Relaxed structures from a DFT study of the intrinsic stacking fault on (111) in a random zinc-blende Ga0.25In0.75As alloy

They can include metastable forms and reference structures, such as a clean host or a free molecule. Learned potentials proposed many of the starting structures, and made any amorphous part.

The alloy (72 As, 18 Ga and 54 In atoms), relaxed in r2SCAN:
144
Lattice="12.7196 -7.3436 0 0 14.6873 0 2.1199 1.2239 20.7947" pbc="T T T"
In 4.205 12.254 0.349
In 8.463 -2.419 0.36
In 12.702 -2.419 0.427
In 2.125 1.186 0.382
In 6.422 1.258 0.378
Ga 10.598 1.299 0.425
In 6.375 8.538 0.435
Ga 12.63 4.847 0.505
In 4.308 4.928 0.487
Ga 8.542 4.902 0.469
In 10.598 8.457 0.461
In 2.03 8.619 0.453
As 10.672 1.294 2.913
As 8.479 -2.497 2.991
As 2.151 1.215 2.999
As 6.394 1.237 3.013
As 12.565 4.842 3.014
As 8.488 5.027 2.965
As 4.228 12.237 2.982
As 12.744 -2.501 3.052
As 4.373 4.979 3.123
As 6.344 8.447 3.079
As 10.621 8.394 3.089
As 1.968 8.653 3.081
In 10.61 -1.189 3.832
In 8.527 2.533 3.841
Ga 12.646 2.49 3.836
In 6.368 -1.233 3.907
In 4.259 2.459 3.949
Ga 6.44 6.108 3.89
Ga 10.546 6.07 3.901
In 2.131 6.155 3.922
In 8.503 9.713 3.922
In 4.208 9.776 3.89
In 2.048 13.431 3.864
In 12.725 -4.979 3.969
As 12.693 2.496 6.342
As 6.483 6.023 6.4
As 10.479 6.15 6.433
As 6.394 -1.226 6.538
As 10.61 -1.185 6.464
As 8.478 2.584 6.489
As 2.118 6.094 6.542
As 4.286 9.807 6.515
As 2.09 13.566 6.503
As 12.708 -5.06 6.627
As 4.092 2.346 6.588
As 8.627 9.732 6.555
In 4.289 4.861 7.349
Ga 8.502 4.902 7.316
In 12.668 4.95 7.338
In 6.428 8.505 7.345
Ga 10.604 8.485 7.334
In 2.099 8.601 7.328
In 8.54 -2.465 7.416
In 12.684 -2.504 7.397
Ga 2.066 1.161 7.418
In 6.368 1.262 7.395
In 10.592 1.277 7.391
In 4.21 12.288 7.403
As 8.508 4.746 9.832
As 10.565 8.519 9.824
As 2.118 1.095 9.916
As 12.581 -2.385 10.031
As 6.492 1.275 10.033
As 4.236 4.898 9.983
As 12.81 4.954 9.993
As 2.107 8.605 9.968
As 6.338 8.563 9.979
As 4.17 12.345 10.038
As 8.588 -2.401 10.052
As 10.534 1.186 10.053
In 12.69 -4.928 10.775
In 4.246 2.408 10.804
Ga 8.519 2.433 10.79
In 2.076 6.134 10.835
In 6.43 6.072 10.844
In 10.574 6.085 10.809
Ga 2.115 13.46 10.832
In 6.401 -1.208 10.896
Ga 10.574 -1.181 10.855
In 12.702 2.478 10.876
In 8.487 9.777 10.861
In 4.226 9.856 10.901
As 10.611 -1.213 13.32
As 8.519 2.439 13.277
As 2.112 13.374 13.33
As 12.676 -4.915 13.41
As 4.253 2.418 13.426
As 6.406 -1.358 13.522
As 12.851 2.556 13.496
As 2.146 6.146 13.461
As 6.458 6.174 13.482
As 10.445 6.192 13.452
As 8.338 9.723 13.514
As 4.26 9.947 13.552
In 10.517 -3.676 14.286
In 4.249 -0.065 14.298
In 8.511 0.006 14.334
In 12.71 0.047 14.303
In 2.108 3.654 14.302
In 6.414 3.66 14.29
In 10.605 3.692 14.304
In 12.697 7.291 14.255
In 4.279 7.417 14.31
Ga 8.442 7.371 14.302
Ga 2.163 11.075 14.268
Ga 6.364 11.01 14.354
As 2.138 11.081 16.749
As 8.462 7.305 16.766
As 6.464 11.112 16.84
As 10.463 -3.595 16.925
As 4.384 0.08 16.927
As 12.57 0.06 16.934
As 6.404 3.528 16.931
As 10.602 3.524 16.941
As 2.085 3.661 16.929
As 12.719 7.321 16.881
As 4.219 7.357 16.928
As 8.518 0.017 17.016
Ga 8.463 -2.39 17.73
Ga 6.44 1.197 17.745
In 2.049 8.626 17.729
In 6.384 8.62 17.728
In 10.561 8.571 17.726
In 12.658 -2.429 17.779
In 2.153 1.178 17.8
Ga 10.576 1.215 17.813
In 4.275 4.859 17.759
In 8.511 4.868 17.778
In 12.71 4.86 17.813
In 4.262 12.28 17.751
As 8.459 -2.466 20.21
As 6.41 1.254 20.208
As 10.736 1.31 20.296
As 12.717 -2.52 20.394
As 14.696 1.315 20.372
As 4.274 4.915 20.382
As 8.632 5 20.414
As 10.594 8.42 20.363
As 6.307 8.612 20.361
As 4.071 12.321 20.396
As 2.119 15.728 20.429
As 12.707 4.904 20.482

The alloy (72 As, 18 Ga and 54 In atoms), relaxed in r2SCAN:
144
Lattice="12.7196 -7.3436 0 0 14.6873 0 -2.1199 1.2239 20.7946" pbc="T T T"
In 4.2 12.245 0.341
In 8.463 -2.426 0.377
In 2.124 1.182 0.422
In 6.418 1.259 0.354
Ga 10.593 1.297 0.433
In -0.014 4.939 0.435
In 4.304 4.939 0.443
In 6.375 8.54 0.417
In 10.581 8.471 0.44
Ga 12.628 4.847 0.498
Ga 8.523 4.905 0.497
In 2.032 8.617 0.467
As 10.672 1.288 2.922
As 8.484 -2.514 3.015
As 2.16 1.212 3.048
As 6.398 1.24 2.981
As 8.464 5.039 3.007
As -0.147 12.183 2.997
As 4.232 12.218 2.973
As 0.037 4.864 3.061
As 4.375 5.002 3.069
As 10.595 8.416 3.061
As 6.346 8.455 3.058
As 1.985 8.643 3.099
In 8.52 2.526 3.848
Ga 10.562 6.092 3.85
Ga -0.062 9.829 3.822
In 6.363 -1.226 3.871
In 10.609 -1.195 3.857
In -0.022 2.377 3.937
In 4.29 2.504 3.908
Ga 6.39 6.144 3.919
In 4.229 9.765 3.914
In 2.061 13.404 3.876
In 2.161 6.142 3.953
In 8.48 9.696 3.976
As 0.021 9.803 6.319
As 10.578 6.214 6.352
As 6.371 -1.196 6.493
As 10.593 -1.239 6.493
As 8.477 2.498 6.494
As 4.236 2.58 6.542
As 6.258 6.165 6.45
As 4.383 9.728 6.548
As 2.148 13.444 6.514
As -0.148 2.343 6.58
As 2.229 6.023 6.587
As 8.466 9.634 6.631
In 10.629 1.25 7.339
In 8.462 4.988 7.341
Ga 6.364 8.492 7.348
In 2.149 8.557 7.328
In -0.052 12.259 7.322
In 4.29 -2.476 7.417
In 8.46 -2.498 7.402
In 2.118 1.241 7.4
In 6.346 1.262 7.429
In 0.002 4.849 7.384
Ga 4.287 4.901 7.368
Ga 10.552 8.48 7.363
As 6.318 8.525 9.833
As 4.285 4.743 9.87
As 10.596 8.418 9.877
As 8.346 -2.387 10.037
As 2.249 1.27 10.037
As 10.618 1.251 9.975
As -0.025 4.882 10.01
As 8.582 4.971 9.993
As 2.081 8.59 9.967
As -0.083 12.333 9.977
As 4.343 -2.398 10.052
As 6.295 1.179 10.082
In -0.007 2.386 10.801
Ga 4.279 2.425 10.811
In 8.48 2.481 10.848
In 2.18 6.084 10.817
In 6.347 6.093 10.827
Ga 10.606 6.113 10.826
In 8.459 9.751 10.762
In 2.141 -1.219 10.874
Ga 6.333 -1.189 10.864
In 10.55 -1.212 10.862
In 4.238 9.784 10.86
In -0.012 9.872 10.923
As 6.37 -1.22 13.328
As 4.274 2.436 13.292
As 10.601 6.029 13.325
As 0.008 2.411 13.424
As 8.442 9.767 13.401
As 10.62 -1.197 13.48
As 8.616 2.558 13.476
As 2.215 6.178 13.463
As 6.213 6.192 13.465
As 4.097 9.723 13.512
As 2.159 13.326 13.506
As 0.019 9.952 13.567
In 10.587 -3.695 14.304
In 4.264 -0.002 14.333
In 8.465 0.055 14.303
In 2.166 3.666 14.285
In 6.372 3.686 14.301
Ga 10.639 3.733 14.272
In 8.469 7.29 14.258
In 0.041 7.416 14.312
Ga 4.2 7.369 14.295
In 6.283 11.003 14.285
In 0.012 14.62 14.304
Ga 2.128 11.014 14.353
As 10.616 3.741 16.753
As 4.224 7.305 16.756
As 2.233 11.118 16.835
As 10.567 -3.685 16.931
As 6.232 -3.599 16.926
As 0.147 0.078 16.932
As 8.336 0.066 16.933
As 2.166 3.529 16.928
As 6.371 3.519 16.94
As 8.492 7.319 16.886
As -0.016 7.353 16.93
As 4.28 0.017 17.015
Ga 4.232 -2.389 17.727
Ga 2.199 1.198 17.746
In 10.535 1.285 17.731
In 2.147 8.626 17.713
In 6.326 8.563 17.718
In 0.026 12.276 17.749
In 8.424 -2.423 17.774
Ga 6.34 1.211 17.816
In 0.035 4.855 17.765
In 4.279 4.867 17.765
In 8.468 4.861 17.827
In 10.641 8.524 17.813
As 2.159 1.251 20.212
As 4.221 12.225 20.206
As 6.494 1.302 20.299
As 2.062 8.626 20.342
As 8.48 -2.505 20.389
As 10.455 1.324 20.375
As 0.024 4.906 20.389
As 4.391 5.002 20.4
As 6.347 8.413 20.356
As 10.595 8.392 20.443
As -0.175 12.315 20.393
As 8.452 4.907 20.498

The alloy (72 As, 18 Ga and 54 In atoms), relaxed in r2SCAN:
144
Lattice="12.7196 -7.3436 0 0 14.6873 0 0 -2.4479 20.7918" pbc="T T T"
In 6.429 1.254 0.34
In 4.206 -2.438 0.364
In 8.462 -2.413 0.359
In 12.696 -2.406 0.419
In 2.138 1.168 0.427
Ga 10.592 1.298 0.442
In 6.365 8.531 0.417
Ga 12.632 4.843 0.483
In 4.303 4.922 0.483
Ga 8.54 4.888 0.481
In 10.589 8.441 0.482
In 2.028 8.619 0.454
As 10.662 1.298 2.941
As 4.231 -2.452 3.003
As 8.479 -2.475 2.991
As 6.412 1.231 2.964
As 12.572 4.835 2.979
As 0.022 4.878 3.039
As 8.491 5.006 2.984
As 10.608 -6.316 3.113
As 2.178 1.189 3.053
As 4.378 4.984 3.117
As 6.333 8.446 3.054
As 1.968 8.663 3.082
Ga 12.646 2.504 3.828
In 8.479 -4.96 3.88
In 2.034 -1.303 3.91
In 6.366 -1.21 3.909
In 10.605 -1.184 3.874
In 0.003 2.39 3.894
In 4.315 2.462 3.934
In 8.503 2.514 3.894
Ga 10.57 6.024 3.907
Ga 6.446 6.118 3.879
In 2.141 6.167 3.918
In 4.212 9.77 3.906
As 12.678 2.559 6.337
As 10.579 5.947 6.444
As 6.52 6.058 6.383
As 8.498 -4.855 6.498
As 10.588 -1.162 6.517
As 6.348 -1.085 6.542
As 0 2.424 6.521
As 2.168 6.135 6.539
As 4.279 9.792 6.536
As 1.962 -1.335 6.56
As 4.351 2.35 6.575
As 8.36 2.496 6.56
In 10.577 -6.212 7.348
Ga 12.643 4.824 7.324
In 4.342 4.877 7.345
Ga 8.486 4.858 7.295
In 2.064 8.641 7.35
In 4.233 -2.415 7.41
In 8.456 -2.4 7.442
In 2.13 1.168 7.384
Ga 6.382 1.225 7.4
In 10.587 1.325 7.372
In 0.005 4.909 7.382
In 6.422 8.515 7.375
As 12.697 4.762 9.849
As 8.442 4.886 9.792
As 6.398 1.066 9.893
As 10.465 -6.07 9.995
As 4.361 -2.394 10.045
As 2.104 1.213 10.01
As 10.706 1.299 10.017
As 0.006 4.916 10.01
As 4.239 4.913 9.98
As 6.458 8.607 10.02
As 2.03 8.685 9.998
As 8.407 -2.495 10.091
Ga 8.451 -4.877 10.838
In 2.098 -1.283 10.795
Ga 6.393 -1.251 10.827
In 4.303 2.411 10.838
In 8.466 2.448 10.797
In 10.575 6.089 10.764
Ga 0 9.807 10.835
In 12.663 -4.902 10.854
In 10.589 -1.193 10.871
In 6.378 6.121 10.879
In 2.12 6.202 10.896
In 4.269 9.799 10.871
As 8.491 -4.899 13.308
As 6.391 -1.237 13.302
As 12.718 2.367 13.331
As 2.122 -1.262 13.421
As 8.33 2.533 13.444
As 10.561 6.097 13.402
As 10.731 -1.114 13.493
As 0.018 2.466 13.474
As 4.333 2.507 13.479
As 6.224 6.054 13.524
As 2.143 6.279 13.549
As 4.285 9.652 13.503
In 12.706 -7.368 14.312
In 6.391 -3.679 14.33
In 10.582 -3.625 14.297
In 4.279 -0.008 14.288
In 8.486 0.03 14.293
In 10.583 3.622 14.261
In 2.153 3.747 14.309
Ga 6.322 3.699 14.3
In 8.407 7.336 14.294
Ga 0.045 7.407 14.261
In 2.137 10.949 14.301
Ga 4.246 7.341 14.353
As 0.022 7.418 16.743
As 6.343 3.639 16.762
As 4.349 7.444 16.837
As 12.685 -7.351 16.938
As 10.453 -3.613 16.929
As 4.281 -0.141 16.931
As 8.484 -0.142 16.931
As 2.095 3.684 16.93
As 10.608 3.654 16.887
As 8.348 7.42 16.933
As 2.266 11.098 16.927
As 6.401 -3.654 17.011
Ga 4.32 -2.475 17.741
In 12.646 -2.381 17.722
In 4.26 4.949 17.717
In 8.445 4.896 17.729
In 2.149 8.61 17.746
Ga 6.346 8.629 17.731
In 10.539 -6.1 17.792
Ga 8.462 -2.454 17.798
In 2.155 1.186 17.775
In 6.392 1.2 17.768
In 10.59 1.188 17.81
In 0.04 12.2 17.81
As 4.289 -2.428 20.206
As 6.338 8.548 20.211
As 8.624 -2.365 20.278
As 4.176 4.932 20.349
As 10.593 -6.202 20.408
As 12.569 -2.348 20.367
As 2.145 1.226 20.401
As 6.51 1.328 20.403
As 8.47 4.734 20.368
As 1.956 8.646 20.389
As 0.003 12.06 20.44
As 10.584 1.225 20.479

The alloy (72 As, 18 Ga and 54 In atoms), relaxed in r2SCAN:
144
Lattice="12.7196 -7.3436 0 0 14.6873 0 -2.1199 1.2239 20.7935" pbc="T T T"
In 6.429 1.253 0.346
In 4.192 12.252 0.347
In 8.465 -2.43 0.376
In 2.14 1.184 0.408
Ga 10.587 1.293 0.436
In -0.017 4.931 0.429
In 6.375 8.529 0.43
In 2.028 8.615 0.449
Ga 12.632 4.849 0.504
In 4.318 4.943 0.478
Ga 8.544 4.9 0.491
In 10.594 8.468 0.458
As 10.649 1.292 2.927
As 8.475 -2.509 3.014
As 2.179 1.218 3.029
As 6.407 1.228 2.971
As 8.498 5.029 2.997
As -0.15 12.187 3.007
As 4.198 12.239 2.981
As 0.015 4.862 3.055
As 4.386 5.01 3.114
As 6.334 8.436 3.073
As 10.607 8.421 3.084
As 1.964 8.648 3.076
Ga -0.082 9.827 3.812
In 6.347 -1.236 3.867
In 10.596 -1.187 3.861
In 0.011 2.377 3.929
In 4.31 2.495 3.899
In 8.504 2.529 3.87
Ga 6.452 6.113 3.926
Ga 10.574 6.096 3.88
In 2.134 6.152 3.922
In 8.467 9.698 3.947
In 4.207 9.772 3.871
In 2.029 13.433 3.901
As -0.082 9.804 6.296
As 6.524 6.046 6.444
As 10.601 6.229 6.39
As 6.316 -1.253 6.483
As 10.558 -1.242 6.491
As 1.989 -1.136 6.543
As 4.39 2.514 6.523
As 8.386 2.521 6.52
As 2.126 6.092 6.537
As 4.217 9.789 6.486
As 0.038 2.307 6.564
As 8.449 9.622 6.582
Ga 6.385 3.706 7.345
In 10.575 3.756 7.311
In 4.331 7.299 7.311
Ga 8.534 7.261 7.33
In -0.022 7.377 7.348
In 2.039 11.021 7.291
Ga -0.079 14.654 7.346
In 10.599 -3.743 7.353
In 4.223 0.033 7.412
In 8.42 0.021 7.386
In 2.178 3.615 7.409
In 6.347 10.988 7.424
As 6.256 3.624 9.855
As 8.581 7.252 9.854
As 4.293 7.37 9.939
As 2.111 11.014 9.923
As -0.111 14.583 9.86
As 10.629 -3.668 9.974
As 8.359 -0.03 10.027
As 2.25 3.57 10.043
As 10.59 3.773 9.956
As 0.001 7.383 9.995
As 6.349 -3.532 10.058
As 4.317 0.05 10.059
In 2.112 -1.218 10.824
In 0.024 2.367 10.798
Ga 4.299 2.415 10.804
In 8.444 2.493 10.807
In 2.17 6.104 10.846
In 6.391 6.081 10.816
Ga 10.595 6.099 10.772
In 8.482 9.757 10.796
Ga 6.334 -1.178 10.854
In 10.566 -1.204 10.856
In 4.227 9.818 10.888
In -0.012 9.863 10.919
As 6.368 -1.228 13.327
As 4.305 2.422 13.296
As 10.6 6.028 13.294
As 0.035 2.409 13.427
As 8.611 2.559 13.449
As 8.446 9.764 13.437
As 10.625 -1.203 13.483
As 2.208 6.186 13.493
As 6.232 6.186 13.465
As 4.077 9.73 13.535
As 2.155 13.329 13.475
As 0.01 9.953 13.57
In 10.605 -3.701 14.309
In 4.262 -0.012 14.333
In 8.464 0.055 14.287
In 2.193 3.663 14.284
In 6.384 3.686 14.315
Ga 10.63 3.738 14.254
In 8.482 7.282 14.271
In 0.032 7.422 14.331
Ga 4.209 7.368 14.292
In 6.276 11 14.295
In 0.01 14.615 14.292
Ga 2.111 11.026 14.358
As 10.61 3.743 16.739
As 4.231 7.307 16.757
As 2.223 11.125 16.841
As 10.577 -3.679 16.937
As 0.144 0.079 16.921
As 8.334 0.066 16.92
As 2.172 3.531 16.928
As 6.371 3.521 16.95
As 8.496 7.32 16.897
As -0.021 7.361 16.945
As 6.226 11.091 16.935
As 4.277 0.011 17.014
Ga 4.225 -2.39 17.741
Ga 2.199 1.197 17.737
In 10.524 1.29 17.729
In 2.151 8.627 17.712
In 6.33 8.566 17.728
In 0.015 12.28 17.746
In 8.425 -2.423 17.769
Ga 6.34 1.207 17.807
In 0.045 4.861 17.773
In 4.279 4.872 17.776
In 8.473 4.859 17.828
In 10.645 8.528 17.815
As 2.169 1.249 20.199
As 4.216 12.219 20.222
As 6.5 1.293 20.289
As 2.066 8.619 20.343
As 8.48 -2.514 20.385
As 10.448 1.318 20.373
As 0.04 4.914 20.399
As 4.399 5.002 20.412
As 6.358 8.413 20.367
As 10.606 8.393 20.446
As -0.176 12.316 20.388
As 8.465 4.9 20.496

The alloy (72 As, 18 Ga and 54 In atoms), relaxed in r2SCAN:
144
Lattice="12.7196 -7.3436 0 0 14.6873 0 0 -2.4479 20.7941" pbc="T T T"
In 4.193 -2.433 0.348
In 8.464 -2.422 0.363
In 12.697 -2.408 0.424
In 2.142 1.186 0.419
In 6.428 1.258 0.352
Ga 10.589 1.294 0.428
In 6.363 8.533 0.427
In 2.027 8.623 0.443
In 4.316 4.94 0.482
Ga 8.546 4.903 0.493
Ga 12.629 4.854 0.505
In 10.594 8.462 0.462
As 10.66 1.285 2.921
As 4.207 -2.453 2.982
As 8.485 -2.502 2.997
As 2.183 1.211 3.045
As 6.407 1.231 2.981
As 12.568 4.846 3.009
As 0.02 4.866 3.046
As 8.502 5.028 2.999
As 10.615 -6.28 3.089
As 4.391 5.003 3.116
As 6.328 8.442 3.068
As 1.972 8.654 3.069
Ga 12.645 2.487 3.8
In 8.475 -4.983 3.905
In 2.037 -1.27 3.905
In 6.357 -1.239 3.861
In 10.603 -1.191 3.868
In 0.01 2.386 3.92
In 4.309 2.492 3.928
In 8.517 2.524 3.861
Ga 6.455 6.122 3.912
Ga 10.571 6.087 3.912
In 2.14 6.158 3.905
In 4.206 9.777 3.895
As 12.646 2.471 6.279
As 6.527 6.069 6.422
As 10.592 6.224 6.438
As 8.459 -5.042 6.531
As 6.333 -1.258 6.474
As 1.998 -1.156 6.547
As 10.567 -1.244 6.503
As 8.403 2.519 6.508
As 2.126 6.111 6.516
As 4.215 9.804 6.518
As 0.028 2.335 6.553
As 4.388 2.526 6.56
Ga 12.662 -7.351 7.306
In 12.704 0.053 7.33
Ga 6.417 3.732 7.306
In 10.592 3.727 7.349
In 4.331 7.299 7.307
Ga 8.51 7.314 7.325
In 6.375 -3.703 7.422
In 10.583 -3.743 7.385
In 4.237 0.017 7.398
In 8.427 0.022 7.388
In 2.159 3.646 7.411
In 2.024 11.006 7.354
As 0.004 -0.018 9.792
As 6.397 3.716 9.793
As 8.474 7.461 9.848
As 4.263 7.344 9.936
As 10.485 -3.703 10.023
As 4.359 -0.107 10.036
As 8.359 -0.059 10.029
As 12.693 0.122 9.978
As 10.702 3.596 10.003
As 2.12 3.686 10.041
As 2.009 10.904 10.009
As 6.444 -3.623 10.063
Ga 8.459 -4.892 10.787
In 12.674 -4.935 10.813
In 2.106 -1.268 10.785
In 4.317 2.434 10.826
In 8.46 2.448 10.826
In 6.388 6.134 10.839
In 10.589 6.134 10.771
Ga 6.388 -1.275 10.859
In 10.582 -1.196 10.859
Ga 12.712 2.42 10.869
In 2.11 6.194 10.893
In 4.262 9.789 10.861
As 8.484 -4.927 13.278
As 6.397 -1.268 13.336
As 2.133 -1.243 13.419
As 12.712 2.342 13.363
As 0.026 2.448 13.448
As 10.565 6.12 13.416
As 10.736 -1.131 13.489
As 4.348 2.516 13.477
As 8.331 2.525 13.474
As 6.215 6.051 13.5
As 4.278 9.649 13.501
As 2.133 6.278 13.553
In 12.715 -7.367 14.332
In 6.395 -3.71 14.34
In 10.579 -3.653 14.269
In 4.292 -0.001 14.293
In 8.494 0.014 14.304
In 10.584 3.633 14.261
In 2.153 3.74 14.293
Ga 6.327 3.705 14.308
Ga 4.24 7.337 14.345
In 8.394 7.326 14.298
Ga 0.038 7.389 14.289
In 2.133 10.958 14.291
As 6.344 3.64 16.769
As 0.016 7.404 16.762
As 4.347 7.441 16.832
As 10.449 -3.62 16.907
As 4.287 -0.139 16.936
As 8.49 -0.149 16.943
As 2.094 3.679 16.916
As 10.61 3.656 16.891
As 8.341 7.415 16.935
As 2.268 11.099 16.921
As 12.693 -7.354 16.952
As 6.401 -3.667 17.018
Ga 4.322 -2.475 17.739
In 12.643 -2.398 17.722
In 4.255 4.948 17.712
In 8.445 4.894 17.737
In 2.145 8.61 17.741
Ga 6.342 8.62 17.741
In 10.537 -6.1 17.776
Ga 8.463 -2.465 17.8
In 2.162 1.19 17.779
In 6.399 1.2 17.776
In 10.59 1.192 17.821
In 0.044 12.194 17.818
As 4.29 -2.418 20.203
As 6.333 8.55 20.22
As 8.618 -2.37 20.283
As 4.178 4.944 20.341
As 10.597 -6.188 20.389
As 12.569 -2.352 20.365
As 2.156 1.244 20.404
As 6.519 1.335 20.414
As 8.472 4.747 20.374
As 1.943 8.653 20.385
As 0.008 12.068 20.448
As 10.584 1.233 20.492

The alloy (72 As, 18 Ga and 54 In atoms), relaxed in r2SCAN:
144
Lattice="12.7196 -7.3436 0 0 14.6873 0 2.1199 1.2239 20.7941" pbc="T T T"
In 6.419 1.251 0.345
In 8.456 -2.425 0.36
In 12.699 -2.416 0.431
In 2.138 1.19 0.419
Ga 10.592 1.294 0.43
In 6.366 8.528 0.436
In 2.02 8.618 0.442
In 4.197 12.251 0.355
Ga 12.627 4.845 0.497
In 4.312 4.937 0.487
Ga 8.544 4.905 0.497
In 10.593 8.459 0.452
As 10.667 1.29 2.92
As 8.474 -2.498 2.994
As 2.188 1.229 3.044
As 6.403 1.229 2.971
As 12.57 4.837 3
As 8.506 5.037 3.003
As 4.22 12.238 2.991
As 12.75 -2.484 3.057
As 4.388 5.005 3.122
As 6.339 8.44 3.08
As 10.619 8.406 3.077
As 1.965 8.654 3.068
In 10.602 -1.194 3.836
In 8.513 2.525 3.832
Ga 12.646 2.485 3.829
In 12.724 -4.969 3.936
In 6.362 -1.224 3.894
In 4.321 2.496 3.939
Ga 6.449 6.114 3.927
Ga 10.587 6.089 3.903
In 2.142 6.166 3.923
In 8.489 9.708 3.909
In 4.203 9.767 3.877
In 2.034 13.427 3.864
As 12.647 2.464 6.322
As 6.518 6.048 6.444
As 10.617 6.22 6.424
As 10.557 -1.255 6.462
As 6.337 -1.235 6.517
As 8.397 2.505 6.471
As 2.13 6.118 6.536
As 8.48 9.64 6.534
As 4.199 9.78 6.493
As 1.987 13.543 6.496
As 12.733 -5.033 6.575
As 4.403 2.518 6.572
In 12.675 0.02 7.344
Ga 6.442 3.702 7.347
In 10.557 3.728 7.327
Ga 8.527 7.289 7.275
In 2.045 11.044 7.326
In 10.59 -3.721 7.407
In 4.194 0.009 7.404
In 8.465 0.035 7.402
In 2.155 3.633 7.369
In 4.335 7.301 7.36
Ga 12.68 7.311 7.358
In 6.361 10.966 7.353
As 8.515 7.358 9.769
As 6.495 3.586 9.858
As 12.789 7.259 9.876
As 10.584 -3.529 10.045
As 4.135 -0.098 10.043
As 12.6 -0.022 9.996
As 10.498 3.61 9.977
As 2.142 3.662 9.987
As 4.262 7.355 10.003
As 6.363 11.028 9.969
As 2.08 11.106 9.972
As 8.56 0.06 10.05
In 12.706 -4.928 10.81
Ga 10.577 -1.171 10.841
In 4.298 2.42 10.798
Ga 8.5 2.423 10.787
In 2.082 6.134 10.835
In 6.441 6.08 10.801
In 10.584 6.107 10.803
Ga 2.08 13.432 10.811
In 6.385 -1.214 10.884
In 12.691 2.467 10.869
In 8.475 9.777 10.851
In 4.222 9.851 10.897
As 10.605 -1.224 13.318
As 8.507 2.423 13.284
As 2.102 13.364 13.324
As 12.688 -4.918 13.447
As 4.291 2.436 13.429
As 6.406 -1.364 13.518
As 12.846 2.549 13.495
As 2.141 6.148 13.467
As 6.464 6.18 13.457
As 10.455 6.202 13.455
As 8.323 9.712 13.51
As 4.246 9.952 13.555
In 10.509 -3.687 14.285
In 4.248 -0.059 14.275
In 8.508 -0.004 14.344
In 12.7 0.041 14.303
In 2.13 3.655 14.303
In 6.434 3.68 14.313
In 10.597 3.692 14.289
In 12.706 7.287 14.281
In 4.281 7.417 14.301
Ga 8.444 7.367 14.3
Ga 2.151 11.073 14.277
Ga 6.355 11.006 14.351
As 8.463 7.305 16.763
As 2.136 11.083 16.755
As 6.465 11.114 16.836
As 10.461 -3.597 16.927
As 4.383 0.083 16.91
As 12.572 0.058 16.931
As 6.414 3.537 16.949
As 10.603 3.523 16.932
As 2.097 3.664 16.933
As 12.729 7.321 16.905
As 4.223 7.355 16.922
As 8.518 0.014 17.022
Ga 8.461 -2.393 17.736
Ga 6.435 1.196 17.738
In 2.051 8.623 17.723
In 6.384 8.621 17.72
In 10.561 8.568 17.728
In 4.263 12.285 17.743
In 12.661 -2.432 17.773
In 2.166 1.184 17.813
Ga 10.579 1.214 17.807
In 4.279 4.863 17.774
In 8.524 4.874 17.789
In 12.705 4.855 17.82
As 8.45 -2.473 20.217
As 6.399 1.247 20.202
As 10.736 1.302 20.287
As 6.298 8.613 20.35
As 12.714 -2.518 20.389
As 14.687 1.312 20.366
As 4.274 4.915 20.398
As 8.637 5.004 20.424
As 10.588 8.415 20.367
As 4.066 12.32 20.387
As 2.128 15.735 20.445
As 12.698 4.9 20.489
